Relaxed surfaces of NiCo3Fe4 (P4/mmm)

Miller indices refer to the conventional cell with roughly a = 5.6 Å, c = 2.9 Å. A slab's termination, or an adsorbate's site, needn't be the most stable one. Unless it was free, the lattice is the bulk crystal's, which may come from another functional.

A (110) slab (9 Co, 12 Fe and 3 Ni atoms, net moment 55 μB), relaxed in r2SCAN with the first 8 atoms held:
24
Lattice="2.8635 0 0 0 7.9916 0 0 0 24.1402" pbc="T T F"
Fe 1.432 0 11.087
Co 0 1.998 11.077
Fe 1.432 3.996 11.066
Co 0 5.994 11.077
Co 0 0 13.074
Fe 1.432 1.987 13.074
Ni 0 3.996 13.074
Fe 1.432 6.004 13.074
Fe 1.432 0 6.994
Fe 1.432 3.996 7.069
Co 0 1.98 7.189
Co 0 6.012 7.189
Ni 0 0 9.068
Fe 1.432 2.011 9.058
Co 0 3.996 9.083
Fe 1.432 5.981 9.058
Fe 1.432 0 15.063
Co 0 1.999 15.075
Fe 1.432 3.996 15.1
Co 0 5.992 15.075
Ni 0 0 16.948
Co 0 3.996 16.969
Fe 1.432 2.012 17.119
Fe 1.432 5.979 17.119

A (201) slab (18 Co, 24 Fe and 6 Ni atoms, net moment 109 μB), relaxed in r2SCAN:
48
Lattice="5.6509 0 0 0 8.0456 0 0 0 24.2068" pbc="T T F"
Fe 1.44 6.099 6.996
Fe 4.211 6.099 6.996
Fe 1.412 2.052 7.059
Fe 4.239 2.052 7.059
Co 0 0.039 7.206
Co 2.825 0.051 7.208
Ni 0 4.076 7.209
Co 2.825 4.083 7.172
Ni 0 6.036 9.007
Fe 1.405 0.063 9.088
Fe 4.246 0.063 9.088
Co 0 2.083 9.102
Co 2.825 2.068 9.086
Fe 1.439 4.078 9.08
Fe 4.212 4.078 9.08
Co 2.825 6.103 9.079
Co 2.825 0.104 11.106
Fe 1.437 2.135 11.084
Fe 4.214 2.135 11.084
Co 0 4.126 11.103
Co 2.825 4.142 11.111
Fe 1.402 6.142 11.083
Fe 4.249 6.142 11.083
Ni 0 0.168 11.161
Ni 0 2.085 13.046
Fe 1.437 0.118 13.123
Fe 4.214 0.118 13.123
Co 2.825 2.149 13.1
Fe 1.402 4.157 13.124
Fe 4.249 4.157 13.124
Co 0 6.173 13.104
Co 2.825 6.157 13.096
Co 0 0.17 15.105
Co 2.825 0.185 15.121
Fe 1.405 2.191 15.119
Fe 4.246 2.191 15.119
Co 2.825 4.196 15.128
Fe 1.439 6.221 15.126
Fe 4.212 6.221 15.126
Ni 0 4.263 15.199
Co 0 2.215 17.001
Co 2.825 2.203 16.999
Ni 0 6.222 16.998
Co 2.825 6.216 17.035
Fe 1.412 0.201 17.148
Fe 4.239 0.201 17.148
Fe 1.44 4.2 17.211
Fe 4.211 4.2 17.211

A (100) slab (6 Co, 8 Fe and 2 Ni atoms, net moment 37.2 μB), relaxed in r2SCAN with the first 8 atoms held:
16
Lattice="2.8635 0 0 0 5.6509 0 0 0 24.0216" pbc="T T F"
Fe 1.432 1.42 9.88
Fe 1.432 4.231 9.88
Ni 0 0 11.301
Co 0 2.825 11.301
Fe 1.432 1.42 12.721
Fe 1.432 4.231 12.721
Co 0 0 14.126
Co 0 2.825 14.126
Fe 1.432 1.339 7.108
Fe 1.432 4.312 7.108
Co 0 2.825 8.441
Co 0 0 8.496
Fe 1.432 1.441 15.592
Fe 1.432 4.21 15.592
Ni 0 0 16.841
Co 0 2.825 16.857

A (101) slab (30 Co, 40 Fe and 10 Ni atoms, net moment 183.8 μB), relaxed in r2SCAN:
80
Lattice="5.6509 0 0 0 12.6701 0 0 0 26.9113" pbc="T T F"
Co 2.825 10.145 7.234
Co 0 10.154 7.235
Fe 1.401 12.023 7.726
Fe 4.25 12.023 7.726
Fe 1.465 5.631 7.821
Fe 4.186 5.631 7.821
Ni 0 1.256 8.446
Co 2.825 1.27 8.409
Ni 0 7.553 8.429
Co 2.825 7.591 8.439
Fe 1.431 3.241 8.837
Fe 4.22 3.241 8.837
Fe 1.418 9.51 8.962
Fe 4.232 9.51 8.962
Co 0 5.083 9.659
Co 2.825 5.089 9.668
Co 0 11.432 9.662
Co 2.825 11.43 9.651
Fe 1.434 0.687 10.228
Fe 4.217 0.687 10.228
Fe 1.424 7.006 10.277
Fe 4.227 7.006 10.277
Ni 0 2.601 10.841
Co 2.825 2.614 10.869
Ni 0 8.925 10.939
Co 2.825 8.922 10.939
Fe 1.418 4.491 11.549
Fe 4.233 4.491 11.549
Fe 1.424 10.838 11.54
Fe 4.227 10.838 11.54
Co 0 0.076 12.164
Co 2.825 0.077 12.164
Co 0 6.39 12.205
Co 2.825 6.387 12.202
Fe 1.418 1.977 12.781
Fe 4.233 1.977 12.781
Fe 1.423 8.29 12.841
Fe 4.227 8.29 12.841
Ni 0 3.883 13.456
Co 2.825 3.883 13.456
Ni 0 10.218 13.456
Co 2.825 10.218 13.456
Fe 1.418 5.789 14.13
Fe 4.233 5.789 14.13
Fe 1.423 12.146 14.07
Fe 4.227 12.146 14.07
Co 0 1.375 14.707
Co 2.825 1.379 14.709
Co 0 7.69 14.747
Co 2.825 7.689 14.747
Fe 1.418 3.275 15.362
Fe 4.233 3.275 15.362
Fe 1.424 9.598 15.371
Fe 4.227 9.598 15.371
Co 2.825 5.152 16.043
Ni 0 11.511 15.972
Co 2.825 11.514 15.973
Ni 0 5.165 16.07
Fe 1.424 0.76 16.635
Fe 4.227 0.76 16.635
Fe 1.434 7.079 16.683
Fe 4.217 7.079 16.683
Co 2.825 2.676 17.243
Co 0 9.004 17.25
Co 0 2.683 17.252
Co 2.825 9.006 17.26
Fe 1.418 10.926 17.949
Fe 4.232 10.926 17.949
Fe 1.431 4.524 18.074
Fe 4.22 4.524 18.074
Ni 0 0.213 18.482
Co 2.825 0.174 18.472
Ni 0 6.51 18.466
Co 2.825 6.496 18.502
Fe 1.465 2.134 19.09
Fe 4.186 2.134 19.09
Fe 1.401 8.413 19.185
Fe 4.25 8.413 19.185
Co 0 10.282 19.676
Co 2.825 10.291 19.677

A (301) slab (21 Co, 28 Fe and 7 Ni atoms, net moment 128.4 μB), relaxed in r2SCAN with the first 20 atoms held:
56
Lattice="5.6509 0 0 0 10.2824 0 0 0 24.7561" pbc="T T F"
Fe 1.42 2.808 10.617
Fe 4.231 2.808 10.617
Co 0 0.839 11.004
Co 2.825 0.839 11.004
Fe 1.42 9.154 11.391
Fe 4.231 9.154 11.391
Ni 0 7.177 11.791
Co 2.825 7.177 11.791
Fe 1.42 5.2 12.191
Fe 4.231 5.2 12.191
Co 0 3.232 12.578
Co 2.825 3.232 12.578
Fe 1.42 1.263 12.965
Fe 4.231 1.263 12.965
Ni 0 9.569 13.365
Co 2.825 9.569 13.365
Fe 1.42 7.592 13.764
Fe 4.231 7.592 13.764
Co 0 5.624 14.152
Co 2.825 5.624 14.152
Co 2.825 0 7.199
Ni 0 10.247 7.23
Fe 1.417 8.316 7.48
Fe 4.234 8.316 7.48
Co 0 6.376 7.986
Co 2.825 6.38 7.975
Fe 1.441 4.392 8.171
Fe 4.21 4.392 8.171
Co 2.825 2.445 8.715
Ni 0 2.451 8.727
Fe 1.433 0.472 9.011
Fe 4.218 0.472 9.011
Co 2.825 8.743 9.454
Co 0 8.756 9.451
Fe 1.415 6.765 9.813
Fe 4.235 6.765 9.813
Ni 0 4.737 10.173
Co 2.825 4.783 10.212
Fe 1.433 3.66 14.547
Fe 4.218 3.66 14.547
Co 2.825 1.67 14.939
Ni 0 1.713 14.968
Fe 1.419 9.975 15.325
Fe 4.232 9.975 15.325
Co 0 7.971 15.71
Co 2.825 7.964 15.724
Fe 1.42 5.998 16.179
Fe 4.231 5.998 16.179
Ni 0 3.997 16.388
Co 2.825 4 16.422
Fe 1.442 2.058 16.974
Fe 4.209 2.058 16.974
Co 0 0.066 17.165
Co 2.825 0.06 17.178
Fe 1.407 8.432 17.595
Fe 4.244 8.432 17.595

A (111) slab (15 Co, 20 Fe and 5 Ni atoms, net moment 91.6 μB), relaxed in r2SCAN with the first 16 atoms held:
40
Lattice="6.335 0 0 1.2943 6.2014 0 0 0 24.6201" pbc="T T F"
Fe 1.832 1.489 10.555
Ni 3.746 3.045 10.561
Fe 5.66 4.601 10.568
Co 7.561 6.146 10.561
Fe 4.366 0.961 11.725
Co 6.267 2.519 11.725
Fe 1.832 4.078 11.725
Co 3.746 5.62 11.725
Fe 0.538 0.437 12.883
Ni 2.452 1.993 12.889
Fe 4.366 3.549 12.895
Co 6.267 5.094 12.889
Co 4.972 1.467 14.053
Fe 6.873 3.026 14.053
Co 2.452 4.568 14.053
Fe 4.366 6.11 14.053
Fe 3.182 0.042 7.175
Co 5.044 1.554 7.236
Fe 0.691 3.106 7.175
Co 2.552 4.62 7.236
Fe 3.098 2.518 8.138
Fe 6.949 5.649 8.146
Co 1.233 1.002 8.242
Ni 5.053 4.108 8.238
Co 3.743 0.471 9.421
Fe 5.655 2.008 9.397
Co 1.226 3.568 9.421
Fe 3.121 5.125 9.397
Ni 1.168 0.949 15.177
Fe 3.075 2.5 15.221
Co 4.97 4.039 15.204
Fe 6.867 5.582 15.203
Co 3.654 0.41 16.361
Co 1.147 3.493 16.361
Fe 5.578 1.981 16.469
Fe 3.079 5.056 16.469
Ni 7.428 6.038 17.347
Co 3.648 2.965 17.383
Fe 1.697 1.379 17.458
Fe 5.556 4.516 17.464

A (421) slab (30 Co, 40 Fe and 10 Ni atoms, net moment 182.8 μB), relaxed in r2SCAN:
80
Lattice="8.0456 0 0 -0.1075 9.8312 0 0 0 24.5629" pbc="T T F"
Fe 1.981 0.923 7.202
Fe 5.992 0.931 7.151
Co 1.937 3.341 7.228
Co 5.932 3.364 7.237
Fe 1.891 5.855 7.186
Fe 5.927 5.86 7.193
Co 1.894 8.282 7.248
Ni 5.885 8.305 7.297
Fe 7.952 2.477 8.094
Ni 4.001 0.028 8.246
Co 7.997 0.059 8.238
Fe 3.95 2.489 8.161
Co 3.919 4.96 8.234
Fe 3.874 7.377 8.16
Fe 7.93 7.408 8.158
Co 7.935 4.959 8.254
Ni 1.893 1.738 9.429
Co 5.96 1.687 9.401
Fe 5.936 4.145 9.4
Fe 1.918 4.172 9.371
Co 1.869 6.608 9.422
Co 5.901 6.596 9.425
Fe 1.853 9.061 9.405
Fe 5.891 9.061 9.432
Fe 7.957 0.842 10.539
Fe 3.945 0.872 10.544
Co 3.914 3.327 10.545
Ni 8.003 3.259 10.488
Fe 3.874 5.788 10.511
Fe 7.908 5.774 10.552
Co 3.864 8.238 10.561
Co 7.898 8.23 10.554
Co 1.93 0.071 11.714
Co 5.943 0.08 11.717
Fe 1.918 2.526 11.727
Fe 5.937 2.542 11.693
Co 1.88 4.983 11.704
Ni 5.835 5.043 11.748
Fe 1.858 7.445 11.732
Fe 5.89 7.473 11.705
Co 3.925 1.696 12.846
Co 7.939 1.705 12.849
Fe 7.903 4.162 12.831
Ni 3.926 6.565 12.815
Fe 7.844 9.081 12.836
Fe 3.872 4.134 12.858
Co 7.882 6.624 12.858
Fe 3.824 9.065 12.87
Fe 1.912 0.934 14.024
Fe 5.924 0.904 14.019
Co 1.864 3.377 14.009
Co 5.897 3.369 14.002
Fe 1.853 5.833 14.011
Co 5.847 8.28 14.018
Fe 5.887 5.819 14.052
Ni 1.758 8.348 14.075
Ni 7.976 0.038 15.134
Fe 3.87 2.546 15.131
Co 3.861 5.011 15.137
Co 7.892 4.999 15.141
Co 3.909 0.089 15.162
Fe 7.909 2.546 15.158
Fe 7.843 7.435 15.192
Fe 3.825 7.462 15.162
Co 1.872 1.717 16.325
Ni 5.868 1.748 16.317
Co 1.826 6.648 16.309
Co 5.842 6.647 16.329
Fe 1.831 4.199 16.405
Fe 5.887 4.23 16.403
Fe 5.811 9.118 16.402
Fe 1.81 9.13 16.469
Ni 3.876 3.302 17.266
Co 7.867 3.325 17.315
Co 3.829 8.243 17.326
Co 7.824 8.266 17.335
Fe 3.877 0.845 17.412
Fe 7.888 0.853 17.361
Fe 3.834 5.747 17.37
Fe 7.87 5.752 17.377

A (211) slab (36 Co, 48 Fe and 12 Ni atoms, net moment 220.3 μB), relaxed in r2SCAN:
96
Lattice="8.0456 0 0 -3.969 11.9963 0 0 0 25.5087" pbc="T T F"
Co 6.054 0.644 7.242
Ni 2.047 0.518 7.301
Fe 0.085 11.223 7.607
Fe 4.108 11.264 7.622
Fe 2.099 5.302 7.664
Fe 6.085 5.286 7.66
Co 0.052 4.002 8.11
Co 4.094 3.987 8.128
Co -1.917 9.978 8.157
Co 2.093 10.002 8.17
Fe 0.106 8.651 8.418
Fe 2.055 2.695 8.458
Fe 6.098 2.7 8.5
Fe 4.088 8.648 8.49
Ni 4.068 1.35 8.881
Co 0.042 1.35 8.943
Co 2.089 7.366 9.04
Ni -1.925 7.368 9.067
Fe 0.087 6.032 9.269
Fe 4.094 6.047 9.304
Fe 6.085 0.013 9.441
Fe -1.911 11.99 9.464
Co 2.096 4.692 9.929
Co 6.113 4.694 9.93
Co 0.105 10.649 9.941
Co 4.115 10.657 9.939
Fe 0.091 3.378 10.34
Fe 4.099 3.361 10.375
Fe 2.103 9.333 10.428
Fe -1.923 9.365 10.415
Co 2.091 2.029 10.845
Ni 0.038 7.986 10.797
Ni 6.148 2.038 10.9
Co 4.124 8.02 10.878
Fe 0.095 0.67 11.303
Fe 4.099 0.691 11.306
Fe 2.109 6.69 11.344
Fe -1.928 6.67 11.363
Co 0.102 5.366 11.785
Co 4.112 5.359 11.789
Co -1.866 11.358 11.831
Co 2.146 11.354 11.823
Fe 2.104 4.026 12.298
Fe 6.124 4.059 12.288
Fe 0.141 10.002 12.3
Fe 4.175 10.036 12.281
Ni 0.039 2.679 12.665
Co 4.129 2.7 12.738
Co -1.875 8.693 12.77
Ni 2.215 8.714 12.843
Fe 2.112 1.391 13.209
Fe 6.124 1.357 13.228
Fe 4.174 7.334 13.221
Fe 0.15 7.367 13.211
Co 0.107 0.04 13.686
Co 4.12 0.035 13.677
Co -1.859 6.034 13.72
Co 2.151 6.027 13.724
Fe 4.181 4.724 14.146
Fe 0.144 4.703 14.165
Fe -1.846 10.702 14.203
Fe 2.158 10.723 14.206
Co 6.175 3.374 14.631
Ni 4.151 9.356 14.609
Ni 2.215 3.408 14.711
Co 0.162 9.364 14.663
Fe 4.176 2.029 15.094
Fe 0.15 2.06 15.081
Fe -1.845 8.032 15.134
Fe 2.162 8.015 15.168
Co 2.148 0.744 15.567
Co 6.184 0.736 15.57
Co 0.157 6.701 15.58
Co 4.186 6.699 15.578
Fe 0.196 11.4 16.045
Fe 4.214 11.381 16.068
Fe 6.204 5.346 16.205
Fe 2.167 5.361 16.24
Ni 4.178 4.025 16.442
Co 0.165 4.027 16.468
Ni -1.815 10.043 16.627
Co 2.211 10.043 16.566
Fe 6.21 2.745 17.018
Fe 4.2 8.693 17.008
Fe 2.147 2.742 17.091
Fe 0.198 8.698 17.05
Co 0.16 1.391 17.339
Co 4.17 1.416 17.352
Co -1.841 7.406 17.381
Co 2.202 7.391 17.399
Fe 0.154 6.091 17.844
Fe 4.214 6.107 17.848
Fe 6.191 0.129 17.887
Fe 2.168 0.17 17.902
Ni 0.207 10.875 18.208
Co 4.245 10.749 18.267
